Relaxed structures from a DFT study of interstitial H in amorphous In-Sn-Zn oxide (In:Sn:Zn = 3:1:2)

They can include metastable forms and reference structures, such as a clean host or a free molecule. Learned potentials proposed many of the starting structures, and made any amorphous part.

A periodic cell (HIn30O85Sn10Zn20, charge -1), relaxed in r2SCAN:
146
Lattice="12.2943 0 0 0 12.2943 0 0 0 12.2943" pbc="T T T"
O 1.643 0.191 0.038
O 6.895 10.889 0.08
O 10.863 1.331 0.233
In 10.952 5.178 0.252
O 0.799 5.014 0.587
In 4.963 6.478 0.714
O 9.063 8.402 0.74
O 3.456 10.096 0.78
Zn 8.911 10.385 0.839
O 7.959 1.897 0.906
O 3.428 2.757 0.925
O 5.697 4.56 0.882
In 5.511 9.549 0.865
In 3.514 12.271 0.855
In 11.249 8.388 0.957
Zn 1.59 3.28 1.098
In 7.796 4.006 1.213
O 1.123 8.446 1.188
O 10.987 10.425 1.225
Zn 1.513 6.547 1.474
Zn 7.024 0.322 1.674
O 10.128 3.814 1.651
O 5.122 0.856 1.82
O 6.138 7.857 1.892
O 11.199 6.602 2.04
O 3.393 6.743 1.978
Zn 8.132 7.671 2.223
In 10.873 1.94 2.254
O 8.518 11.449 2.437
In 4.748 3.054 2.506
O 8.221 5.718 2.452
In 2.322 9.632 2.583
O 12.001 0.209 2.727
O 0.628 2.828 2.744
O 5.499 10.415 2.907
O 2.673 11.754 2.86
Zn 10.005 5.261 2.993
O 6.683 3.602 3.094
In 11.235 10.647 3.346
O 1.337 6.193 3.503
In 1.415 0.994 3.65
O 0.587 9.392 3.662
O 6.71 0.644 3.847
O 3.714 4.449 3.813
O 10.261 8.771 3.801
In 4.677 12.211 3.757
O 9.622 1.75 3.91
O 3.431 1.803 4.002
Zn 0.746 4.37 3.987
Sn 3.291 6.484 3.998
In 11.954 7.44 4
O 3.455 8.632 4.036
In 5.783 8.728 4.098
O 7.656 7.725 4.164
In 7.1 5.621 4.312
O 11.268 5.218 4.426
Sn 8.216 11.779 4.39
O 5.264 6.592 4.539
In 7.538 2.453 4.628
O 8.56 4.272 5.002
O 10.137 11.509 4.966
O 7.454 10.271 5.399
O 0.269 1.104 5.451
O 5.652 2.802 5.543
Sn 3.662 3.257 5.487
In 8.981 8.638 5.513
H 0.29 10.858 5.474
O 4.05 11.466 5.573
Sn 10.514 1.132 5.652
O 1.689 4.005 5.678
Zn 3.405 9.502 5.801
O 8.33 0.993 6.016
O 2.925 6.689 6.006
O 0.247 7.641 6.003
Sn 10.194 4.786 6.067
O 5.184 8.85 6.241
O 9.551 6.668 6.266
O 10.83 2.95 6.487
Zn 0.833 2.573 6.649
Sn 0.232 9.589 6.616
O 6.788 5.676 6.73
In 4.885 6.68 6.783
O 10.495 9.252 6.841
O 2.892 1.888 6.881
Zn 1.375 5.879 6.911
Zn 6.194 3.836 7.1
O 4.27 4.426 7.106
O 2.288 10.297 7.169
Sn 3.264 12.244 7.214
O 7.742 8.335 7.33
O 11.76 5.322 7.382
In 6.539 10.016 7.388
O 10.326 0.559 7.625
Zn 11.189 7.295 7.611
Sn 8.291 6.53 7.935
Zn 10.074 10.81 7.854
O 9.116 4.556 8.041
O 12.04 11.02 8.139
In 8.366 1.073 8.222
O 4.934 12.183 8.297
O 6.903 2.59 8.358
O 8.238 11.124 8.369
Zn 12.089 0.647 8.502
O 0.425 2.512 8.521
Zn 3.064 3.802 8.465
O 0.459 8.441 8.458
In 11.028 3.768 8.707
O 4.87 7.282 8.741
O 2.06 5.386 8.827
O 2.162 12.285 8.951
O 9.901 7.105 9.081
In 1.317 10.278 9.277
O 5.959 10.035 9.462
In 5.516 1.462 9.665
O 7.363 6.103 9.712
O 9.418 2.421 9.849
O 3.63 2.568 9.835
In 7.893 4.019 9.926
Zn 4.33 10.925 9.941
In 3.358 7.254 10.045
Zn 6.208 7.985 9.964
O 7.341 0.487 10.181
Zn 12.124 7.951 10.215
O 3.023 9.515 10.175
O 0.034 0.667 10.416
Sn 7.668 10.748 10.407
O 7.915 8.773 10.504
Sn 2.155 1.178 10.592
O 11.58 4.306 10.666
In 1.394 5.051 10.81
O 6.288 3.05 10.896
In 8.984 7.124 11.032
O 1.52 7.226 10.961
O 4.089 0.269 11.058
O 0.268 9.903 11.104
Zn 11.8 2.411 11.181
O 1.449 2.891 11.394
O 3.56 5.472 11.359
O 9.406 11.399 11.36
In 8.926 1.188 11.543
In 4.477 3.661 11.628
O 11.05 7.118 11.576
O 5.006 7.982 11.575
O 8.817 5.036 11.787
Zn 2.021 9.155 11.901
In 11.876 11.693 12.084

A periodic cell (HIn30O85Sn10Zn20, charge -1), relaxed in HSE06:
146
Lattice="12.2943 0 0 0 12.2943 0 0 0 12.2943" pbc="T T T"
O 1.662 0.217 0.074
O 6.852 10.873 0.057
O 10.861 1.329 0.228
In 10.962 5.188 0.218
O 0.799 5.024 0.565
In 4.956 6.484 0.731
O 5.739 4.601 0.849
O 9.065 8.411 0.752
O 3.461 10.081 0.807
Zn 8.909 10.395 0.833
O 7.945 1.92 0.867
O 3.46 2.829 0.934
In 5.511 9.551 0.886
In 3.523 12.234 0.867
In 11.24 8.393 0.967
Zn 1.605 3.295 1.089
In 7.804 4.021 1.204
O 1.122 8.448 1.194
O 10.997 10.427 1.224
Zn 1.498 6.547 1.496
O 10.152 3.825 1.616
Zn 7.017 0.367 1.685
O 5.096 0.847 1.839
O 6.126 7.859 1.893
O 11.232 6.617 2.038
O 3.392 6.706 1.996
In 10.89 1.955 2.243
Zn 8.116 7.655 2.21
O 8.478 11.453 2.431
In 4.74 3.052 2.53
O 8.229 5.705 2.471
In 2.326 9.621 2.602
O 12.008 0.212 2.697
O 0.637 2.828 2.734
O 5.477 10.395 2.936
O 2.67 11.743 2.874
Zn 10.037 5.274 2.954
O 6.679 3.584 3.066
In 11.246 10.653 3.34
O 1.34 6.195 3.526
In 1.409 0.992 3.636
O 0.585 9.406 3.652
O 3.718 4.439 3.836
O 10.279 8.774 3.813
In 4.668 12.202 3.769
O 6.702 0.633 3.852
O 9.64 1.789 3.89
O 3.418 1.799 4.005
Zn 0.738 4.367 3.999
Sn 3.295 6.468 4.011
In 11.972 7.459 4.012
O 3.443 8.613 4.05
In 5.771 8.705 4.102
O 7.65 7.728 4.162
In 7.108 5.629 4.319
O 11.254 5.214 4.422
Sn 8.206 11.769 4.383
O 5.269 6.581 4.538
In 7.53 2.448 4.606
O 10.132 11.537 4.917
O 8.515 4.265 5.039
O 0.241 1.109 5.415
O 7.486 10.269 5.413
O 5.646 2.804 5.518
Sn 3.656 3.241 5.494
In 8.989 8.623 5.502
H 0.301 10.836 5.486
Sn 10.497 1.143 5.63
O 4.059 11.485 5.594
O 1.688 3.981 5.681
Zn 3.425 9.524 5.811
O 8.331 0.989 5.982
Sn 10.18 4.776 6.05
O 2.941 6.651 6.009
O 0.248 7.661 6.008
O 5.196 8.843 6.241
O 9.538 6.65 6.258
O 10.8 2.949 6.47
Zn 0.821 2.544 6.642
Sn 0.216 9.592 6.641
O 6.775 5.68 6.75
In 4.882 6.671 6.795
O 10.486 9.259 6.83
O 2.879 1.867 6.872
Zn 1.388 5.832 6.919
Zn 6.198 3.822 7.082
O 4.271 4.394 7.104
O 2.29 10.323 7.176
Sn 3.263 12.243 7.234
O 7.76 8.315 7.322
O 11.742 5.317 7.356
In 6.572 9.982 7.384
O 10.302 0.553 7.6
Zn 11.189 7.288 7.598
Zn 10.062 10.808 7.85
Sn 8.296 6.515 7.929
O 9.12 4.555 8.05
O 12.032 11.023 8.15
In 8.357 1.065 8.208
O 6.912 2.572 8.341
O 4.915 12.212 8.324
O 8.228 11.124 8.375
Zn 12.041 0.643 8.535
O 0.369 2.496 8.504
Zn 3.085 3.78 8.479
O 0.442 8.469 8.462
In 11.032 3.792 8.695
O 4.854 7.275 8.748
O 2.026 5.32 8.82
O 2.175 12.288 8.977
O 9.897 7.1 9.066
In 1.318 10.297 9.28
O 5.962 10.033 9.436
In 5.526 1.473 9.668
O 7.38 6.099 9.701
O 9.408 2.418 9.857
O 3.645 2.557 9.861
In 7.908 4.02 9.922
Zn 4.333 10.935 9.932
Zn 6.212 7.976 9.965
In 3.389 7.288 10.093
O 7.332 0.484 10.173
Zn 12.146 7.976 10.232
O 3.018 9.529 10.182
O 0.065 0.652 10.44
Sn 7.644 10.749 10.408
O 7.912 8.777 10.508
Sn 2.178 1.17 10.617
O 11.592 4.304 10.652
In 1.413 5.048 10.805
O 6.286 3.077 10.858
O 1.534 7.222 10.94
In 8.992 7.134 11.008
O 4.082 0.263 11.085
O 0.289 9.938 11.112
Zn 11.813 2.405 11.165
O 3.564 5.473 11.345
O 1.461 2.884 11.389
O 9.36 11.399 11.365
In 8.926 1.181 11.533
In 4.505 3.686 11.632
O 11.042 7.141 11.577
O 5.005 7.974 11.587
O 8.831 5.062 11.781
Zn 2.015 9.169 11.91
In 11.92 11.715 12.131

A periodic cell (HIn30O85Sn10Zn20, charge -1), relaxed in r2SCAN:
146
Lattice="12.2943 0 0 0 12.2943 0 0 0 12.2943" pbc="T T T"
O 1.627 0.181 0.031
O 6.909 10.907 0.131
O 10.868 1.311 0.225
In 10.913 5.141 0.268
O 0.774 5.003 0.614
In 4.945 6.505 0.715
O 9.005 8.39 0.711
O 3.39 10.092 0.838
Zn 8.867 10.374 0.817
O 7.971 1.84 0.94
O 3.407 2.751 0.928
O 5.651 4.579 0.917
In 5.462 9.571 0.873
In 3.481 12.267 0.867
In 11.161 8.354 0.952
Zn 1.567 3.265 1.109
O 10.964 10.404 1.143
In 7.733 3.969 1.183
O 1.01 8.509 1.331
Zn 1.539 6.593 1.373
O 10.062 3.757 1.634
Zn 7.013 0.286 1.677
O 5.096 0.849 1.819
O 6.121 7.888 1.897
O 11.05 6.538 2.009
O 3.375 6.815 1.972
In 10.839 1.908 2.249
Zn 8.127 7.642 2.22
O 8.137 5.689 2.432
In 4.707 3.069 2.513
O 8.704 11.363 2.545
O 0.6 2.809 2.745
In 2.178 9.704 2.669
O 11.958 0.201 2.759
O 5.499 10.446 2.919
O 2.641 11.778 2.893
Zn 9.876 5.127 3.025
O 6.648 3.575 3.095
In 10.981 10.694 3.227
O 1.294 6.207 3.429
In 1.382 0.998 3.677
O 10.187 8.717 3.689
O 6.748 0.636 3.789
O 3.692 4.502 3.795
In 4.677 12.254 3.753
O 9.606 1.703 3.935
In 11.806 7.295 3.902
O 0.408 9.549 3.878
O 3.416 1.849 4.016
Zn 0.744 4.375 3.951
Sn 3.23 6.534 3.989
O 3.372 8.694 4.048
In 5.786 8.727 4.061
O 7.632 7.701 4.161
In 7.044 5.613 4.317
O 11.228 5.141 4.38
O 5.212 6.632 4.524
Sn 8.241 11.814 4.452
In 7.526 2.461 4.633
O 8.575 4.285 4.953
O 10.17 11.501 5.048
O 7.471 10.28 5.404
O 0.304 1.079 5.502
Sn 3.656 3.338 5.478
In 8.967 8.617 5.481
O 5.644 2.825 5.561
O 4.006 11.612 5.584
Sn 10.546 1.135 5.673
O 1.671 4.033 5.65
Zn 3.513 9.618 5.762
O 0.122 7.438 5.891
O 8.295 1.003 6.039
O 2.884 6.713 6
Sn 10.199 4.797 6.077
Sn 0.267 9.464 6.06
O 9.53 6.664 6.243
O 5.227 8.881 6.215
O 10.856 2.96 6.46
Zn 0.802 2.637 6.645
O 6.764 5.69 6.697
O 10.585 9.268 6.671
In 4.849 6.707 6.779
Zn 1.321 5.933 6.927
H 1.914 10.541 6.919
O 2.941 2.05 6.956
Zn 6.176 3.848 7.133
O 4.271 4.497 7.105
Sn 3.458 0.165 7.305
O 7.77 8.343 7.321
O 11.736 5.312 7.415
In 6.59 10.027 7.395
O 2.756 10.406 7.43
O 10.333 0.589 7.637
Zn 11.204 7.368 7.634
Zn 10.185 10.808 7.769
Sn 8.276 6.52 7.91
O 9.102 4.546 8.015
O 12.113 11.064 8.055
In 8.365 1.067 8.233
O 5.129 0.014 8.301
O 6.913 2.631 8.41
O 8.316 11.094 8.37
Zn 12.155 0.645 8.474
O 0.425 2.531 8.52
Zn 3.068 3.81 8.463
O 0.504 8.215 8.548
In 11.014 3.764 8.722
O 4.815 7.331 8.737
O 2.224 0.047 8.945
O 2.073 5.411 8.878
O 9.86 7.114 9.056
In 1.222 10.133 9.189
O 5.94 10.082 9.455
O 7.332 6.097 9.685
In 5.56 1.488 9.767
O 9.424 2.433 9.861
O 3.663 2.593 9.868
In 7.893 4.025 9.93
Zn 6.162 8.003 9.956
Zn 4.274 10.893 9.969
In 3.3 7.265 10.056
O 7.379 0.484 10.189
O 2.948 9.508 10.196
Zn 12.168 7.826 10.279
O 0.036 0.677 10.398
Sn 7.684 10.747 10.391
O 7.867 8.772 10.504
Sn 2.157 1.173 10.597
O 11.575 4.3 10.683
In 1.398 5.024 10.844
O 6.334 3.055 11.002
In 8.952 7.116 11.002
O 4.104 0.25 11.072
O 0.247 9.865 11.091
Zn 11.798 2.401 11.173
O 1.556 7.208 11.184
O 1.449 2.884 11.401
O 3.579 5.486 11.374
O 9.405 11.39 11.357
In 8.941 1.189 11.55
In 4.472 3.672 11.647
O 11.01 7.077 11.583
O 4.99 8.022 11.585
O 8.783 5.025 11.78
Zn 1.962 9.197 11.963
In 11.851 11.667 12.006

A periodic cell (HIn30O85Sn10Zn20, charge -1), relaxed in HSE06:
146
Lattice="12.2943 0 0 0 12.2943 0 0 0 12.2943" pbc="T T T"
O 1.646 0.208 0.07
O 6.859 10.864 0.067
O 10.858 1.309 0.226
In 10.921 5.158 0.243
O 0.775 5.016 0.595
In 4.93 6.506 0.724
O 8.999 8.404 0.719
Zn 8.848 10.389 0.816
O 7.94 1.88 0.88
O 3.437 2.815 0.941
O 5.684 4.612 0.888
In 5.463 9.566 0.883
O 3.395 10.072 0.858
In 3.495 12.226 0.874
In 11.139 8.367 0.971
Zn 1.583 3.283 1.102
In 7.737 3.989 1.176
O 10.957 10.417 1.175
O 1.001 8.515 1.348
Zn 1.521 6.594 1.405
O 10.089 3.767 1.604
Zn 7.016 0.347 1.707
O 5.078 0.833 1.835
O 6.104 7.884 1.894
O 11.078 6.55 2.008
O 3.372 6.793 1.988
In 10.859 1.922 2.241
Zn 8.097 7.622 2.194
In 4.705 3.068 2.534
O 8.145 5.676 2.452
O 8.555 11.43 2.48
O 11.978 0.204 2.726
O 0.609 2.809 2.736
In 2.203 9.681 2.688
O 5.465 10.42 2.943
O 2.637 11.763 2.903
Zn 9.906 5.137 2.989
O 6.647 3.554 3.07
In 11.077 10.682 3.253
O 1.303 6.203 3.451
In 1.385 1 3.664
O 10.228 8.729 3.69
O 6.71 0.64 3.838
O 3.696 4.494 3.817
In 4.662 12.242 3.762
O 9.615 1.733 3.906
In 11.823 7.293 3.912
O 0.453 9.535 3.906
O 3.406 1.85 4.018
Zn 0.738 4.369 3.964
Sn 3.242 6.519 3.999
O 3.376 8.672 4.069
In 5.78 8.706 4.065
O 7.639 7.711 4.151
In 7.064 5.628 4.334
O 11.216 5.142 4.379
Sn 8.22 11.806 4.419
O 5.226 6.62 4.522
In 7.513 2.461 4.625
O 8.54 4.276 4.984
O 10.151 11.524 4.962
O 7.51 10.278 5.405
O 0.272 1.082 5.46
O 5.636 2.841 5.545
Sn 3.649 3.328 5.487
In 8.989 8.608 5.463
Sn 10.52 1.139 5.645
O 4 11.635 5.602
O 1.668 4.016 5.659
Zn 3.538 9.643 5.775
O 0.124 7.412 5.897
O 8.309 0.999 6.004
O 2.902 6.68 5.997
Sn 10.188 4.784 6.066
Sn 0.297 9.42 6.108
O 9.523 6.646 6.231
O 5.245 8.875 6.214
O 10.835 2.954 6.431
Zn 0.772 2.614 6.635
O 10.598 9.278 6.641
O 6.757 5.697 6.709
In 4.846 6.696 6.788
O 2.928 2.037 6.949
Zn 1.331 5.884 6.922
H 1.919 10.546 6.952
Zn 6.178 3.84 7.125
O 4.269 4.476 7.108
Sn 3.447 0.173 7.323
O 7.803 8.324 7.301
O 11.718 5.295 7.399
In 6.633 9.989 7.384
O 2.764 10.433 7.447
O 10.314 0.577 7.601
Zn 11.206 7.345 7.633
Zn 10.192 10.795 7.771
Sn 8.284 6.506 7.901
O 9.107 4.541 8.014
O 12.102 11.073 8.103
In 8.362 1.052 8.215
O 5.093 0.036 8.337
O 6.93 2.614 8.393
O 8.316 11.086 8.37
Zn 12.108 0.646 8.514
O 0.37 2.523 8.506
Zn 3.08 3.799 8.478
O 0.469 8.257 8.552
In 11.009 3.784 8.723
O 4.801 7.318 8.741
O 2.047 5.372 8.875
O 2.229 0.064 8.967
O 9.858 7.095 9.045
In 1.215 10.153 9.214
O 5.947 10.075 9.415
O 7.348 6.084 9.666
In 5.568 1.499 9.77
O 9.421 2.433 9.868
O 3.672 2.587 9.891
In 7.903 4.02 9.921
Zn 4.281 10.909 9.938
Zn 6.162 7.996 9.954
In 3.325 7.291 10.093
O 7.379 0.48 10.168
O 2.945 9.525 10.199
Zn 12.175 7.854 10.297
O 0.065 0.669 10.435
Sn 7.664 10.74 10.385
O 7.874 8.765 10.481
Sn 2.177 1.169 10.623
O 11.584 4.303 10.677
In 1.412 5.027 10.841
O 6.32 3.083 10.957
In 8.956 7.118 10.979
O 4.095 0.247 11.093
O 0.26 9.901 11.122
Zn 11.809 2.401 11.169
O 1.564 7.216 11.162
O 1.461 2.883 11.399
O 3.575 5.487 11.367
O 9.365 11.387 11.365
In 8.938 1.178 11.538
In 4.488 3.693 11.649
O 10.997 7.106 11.591
O 4.984 8.007 11.588
O 8.792 5.05 11.774
Zn 1.957 9.197 11.974
In 11.886 11.69 12.065

A periodic cell (HIn30O85Sn10Zn20, charge -1), relaxed in r2SCAN:
146
Lattice="12.2943 0 0 0 12.2943 0 0 0 12.2943" pbc="T T T"
O 6.901 10.848 0.086
O 10.732 1.325 0.194
In 10.934 5.186 0.289
O 0.79 5.004 0.675
In 4.958 6.463 0.701
O 9.011 8.404 0.674
In 3.556 0.133 0.817
In 11.214 8.454 0.836
Zn 8.792 10.371 0.83
O 7.953 1.898 0.944
O 5.65 4.525 0.939
In 5.458 9.558 0.891
O 3.422 10.128 0.885
O 3.432 2.635 0.97
O 10.82 10.503 1.073
Zn 1.614 3.304 1.198
In 7.758 4.003 1.202
Zn 1.598 6.72 1.208
O 10.059 3.822 1.665
Zn 7.108 0.353 1.782
O 5.213 0.868 1.822
O 3.388 6.831 1.942
O 6.118 7.855 1.883
O 10.932 6.609 1.966
O 0.777 8.409 1.971
Zn 8.108 7.622 2.137
In 10.793 1.958 2.202
O 8.12 5.706 2.444
In 4.766 3.065 2.54
O 8.616 11.423 2.534
O 11.95 0.344 2.687
In 2.221 9.813 2.698
O 0.633 2.832 2.8
O 2.726 11.907 2.77
O 5.508 10.424 2.923
Zn 9.893 5.215 3.046
O 6.695 3.595 3.135
In 11.055 10.828 3.102
O 1.361 6.109 3.469
In 1.385 0.969 3.657
In 11.977 7.354 3.693
In 4.719 12.268 3.732
O 3.762 4.508 3.822
O 6.767 0.669 3.893
O 9.608 1.705 3.947
O 10.502 8.878 3.86
O 3.464 1.859 4.021
Zn 0.754 4.352 4.013
Sn 3.259 6.528 3.952
O 0.658 10.414 4.042
O 7.721 7.752 4.118
O 3.333 8.684 4.059
In 5.837 8.747 4.095
In 7.064 5.648 4.335
O 11.28 5.257 4.386
Sn 8.284 11.84 4.481
O 5.221 6.672 4.552
In 7.581 2.498 4.681
O 8.625 4.337 4.961
O 10.236 11.513 4.99
O 7.508 10.285 5.393
O 0.35 1.049 5.509
Sn 3.699 3.307 5.484
In 9.055 8.653 5.473
O 4.061 11.581 5.527
O 5.691 2.858 5.586
O 0.426 7.973 5.64
Sn 10.595 1.144 5.677
O 1.707 3.996 5.712
H 1.36 7.663 5.778
Zn 3.478 9.624 5.755
O 2.786 6.721 6.006
Sn 0.099 10.06 5.976
O 8.389 1.025 6.086
Sn 10.261 4.837 6.067
O 9.614 6.716 6.246
O 5.214 8.87 6.213
O 10.894 2.98 6.46
Zn 0.881 2.538 6.692
O 6.766 5.729 6.69
In 4.803 6.732 6.811
O 10.589 9.277 6.803
O 2.977 1.995 6.945
Zn 6.198 3.893 7.143
O 4.264 4.515 7.105
Zn 1.476 5.628 7.07
Sn 3.291 0.033 7.21
O 7.784 8.353 7.278
O 2.617 10.38 7.261
O 11.808 5.425 7.365
In 6.586 10.017 7.361
O 10.462 0.441 7.602
Zn 11.266 7.458 7.69
Sn 8.314 6.547 7.883
O 9.173 4.579 7.998
Zn 10.149 10.66 8.076
In 8.452 1.059 8.248
O 4.93 12.245 8.306
O 6.929 2.616 8.364
O 8.263 11.108 8.371
O 0.424 2.54 8.537
Zn 3.121 3.733 8.471
Zn 12.102 0.593 8.615
O 0.604 8.056 8.618
In 11.082 3.826 8.729
O 1.956 0.068 8.81
O 4.709 7.328 8.78
In 1.221 10.046 8.793
O 2.07 5.265 8.932
O 9.864 7.14 9.042
O 11.66 10.89 9.263
O 5.91 10.031 9.404
O 7.329 6.096 9.633
In 5.535 1.479 9.666
O 9.401 2.411 9.792
Zn 4.258 10.92 9.803
O 3.632 2.546 9.88
In 7.888 4.029 9.898
Zn 6.162 7.95 9.915
O 2.836 9.626 10.111
O 7.327 0.474 10.166
In 3.299 7.391 10.237
Zn 0.045 7.85 10.409
Sn 7.602 10.728 10.375
O 0.026 0.81 10.504
O 7.856 8.753 10.455
Sn 2.119 1.119 10.551
O 11.606 4.293 10.713
O 6.319 3.037 10.935
In 1.454 4.951 10.904
O 4.129 0.251 10.998
In 8.975 7.122 10.981
Zn 11.788 2.449 11.337
O 9.339 11.417 11.275
O 3.641 5.435 11.4
O 1.603 7.091 11.374
In 8.85 1.238 11.524
O 1.49 2.812 11.508
O 0.187 9.535 11.542
In 11.514 11.444 11.515
O 11.017 7.051 11.552
O 4.983 8.021 11.579
In 4.482 3.595 11.667
O 8.769 5.018 11.754
Zn 2.012 10.037 11.854
O 1.753 12.094 12.094

A periodic cell (HIn30O85Sn10Zn20, charge -1), relaxed in HSE06:
146
Lattice="12.2943 0 0 0 12.2943 0 0 0 12.2943" pbc="T T T"
O 6.886 10.798 0.052
O 10.712 1.339 0.187
In 10.943 5.195 0.266
O 0.795 5.009 0.651
In 4.952 6.469 0.716
O 9.005 8.401 0.679
In 3.584 0.106 0.837
In 11.199 8.46 0.844
Zn 8.769 10.371 0.841
O 7.932 1.929 0.909
O 5.674 4.556 0.925
In 5.456 9.56 0.913
O 3.424 10.12 0.906
O 3.462 2.68 0.97
O 10.802 10.501 1.087
Zn 1.628 3.31 1.184
In 7.762 4.021 1.201
Zn 1.598 6.719 1.213
O 10.078 3.827 1.64
Zn 7.116 0.43 1.833
O 5.2 0.861 1.852
O 6.106 7.859 1.887
O 10.956 6.612 1.951
O 3.389 6.815 1.957
O 0.779 8.416 1.963
Zn 8.091 7.607 2.13
In 10.798 1.96 2.191
O 8.123 5.696 2.469
O 8.567 11.444 2.532
In 4.761 3.079 2.553
O 11.945 0.349 2.684
In 2.225 9.806 2.717
O 0.642 2.832 2.785
O 2.721 11.901 2.79
Zn 9.916 5.222 3.014
O 5.483 10.407 2.954
O 6.693 3.572 3.114
In 11.07 10.829 3.104
O 1.365 6.117 3.481
In 1.379 0.978 3.645
In 11.987 7.363 3.681
O 3.762 4.511 3.837
O 10.503 8.871 3.847
In 4.708 12.265 3.75
O 6.756 0.663 3.924
O 9.608 1.719 3.929
O 3.459 1.869 4.021
Zn 0.748 4.355 4.01
Sn 3.26 6.525 3.964
O 0.645 10.386 4.037
O 7.71 7.756 4.122
O 3.32 8.679 4.082
In 5.828 8.73 4.102
O 11.268 5.264 4.38
In 7.075 5.66 4.357
Sn 8.278 11.838 4.483
O 5.224 6.664 4.553
In 7.572 2.499 4.675
O 8.593 4.329 4.989
O 10.225 11.53 4.959
O 7.541 10.286 5.409
O 0.332 1.048 5.482
Sn 3.694 3.304 5.485
In 9.063 8.638 5.461
O 4.054 11.609 5.548
O 5.685 2.872 5.57
O 0.434 7.965 5.625
Sn 10.583 1.15 5.658
O 1.706 3.981 5.706
H 1.36 7.653 5.765
Zn 3.507 9.647 5.777
O 2.799 6.707 6.007
Sn 0.109 10.042 5.973
O 8.395 1.03 6.071
Sn 10.252 4.83 6.05
O 9.591 6.695 6.231
O 5.232 8.863 6.217
O 10.895 2.986 6.408
Zn 0.851 2.531 6.677
O 6.754 5.731 6.705
In 4.796 6.72 6.824
O 10.59 9.275 6.775
O 2.969 1.994 6.944
Zn 6.189 3.882 7.141
O 4.256 4.5 7.104
Zn 1.483 5.599 7.061
Sn 3.299 0.049 7.235
O 11.797 5.428 7.338
O 7.807 8.332 7.272
O 2.646 10.405 7.294
In 6.626 9.985 7.359
O 10.449 0.449 7.582
Zn 11.265 7.463 7.692
Sn 8.32 6.527 7.875
O 9.189 4.568 7.993
Zn 10.157 10.671 8.044
In 8.449 1.06 8.241
O 4.924 12.277 8.329
O 6.934 2.605 8.364
O 8.267 11.109 8.375
O 0.357 2.522 8.517
Zn 3.12 3.678 8.464
Zn 12.079 0.594 8.642
O 0.586 8.089 8.625
In 11.098 3.873 8.72
O 1.978 0.09 8.837
O 4.69 7.318 8.792
In 1.228 10.06 8.784
O 2.02 5.17 8.916
O 9.863 7.112 9.031
O 11.665 10.894 9.248
O 5.922 10.029 9.379
O 7.344 6.078 9.617
In 5.547 1.478 9.689
O 9.378 2.402 9.801
Zn 4.269 10.926 9.796
O 3.647 2.533 9.908
In 7.896 4.022 9.898
Zn 6.168 7.939 9.913
O 2.829 9.642 10.124
O 7.327 0.459 10.168
In 3.325 7.432 10.28
Zn 0.06 7.877 10.427
O 7.869 8.746 10.431
Sn 7.599 10.717 10.368
O 0.053 0.77 10.536
Sn 2.147 1.106 10.583
O 11.61 4.29 10.706
O 6.315 3.055 10.916
In 1.471 4.947 10.897
O 4.144 0.242 11.022
In 8.983 7.121 10.963
Zn 11.795 2.433 11.311
O 9.324 11.414 11.279
O 3.642 5.442 11.398
O 1.614 7.085 11.352
In 8.841 1.234 11.519
O 1.495 2.803 11.5
In 11.476 11.429 11.506
O 11.01 7.069 11.552
O 4.993 8.017 11.593
O 0.179 9.559 11.561
In 4.5 3.62 11.667
O 8.773 5.038 11.752
Zn 2.008 10.079 11.859
O 1.792 12.12 12.135
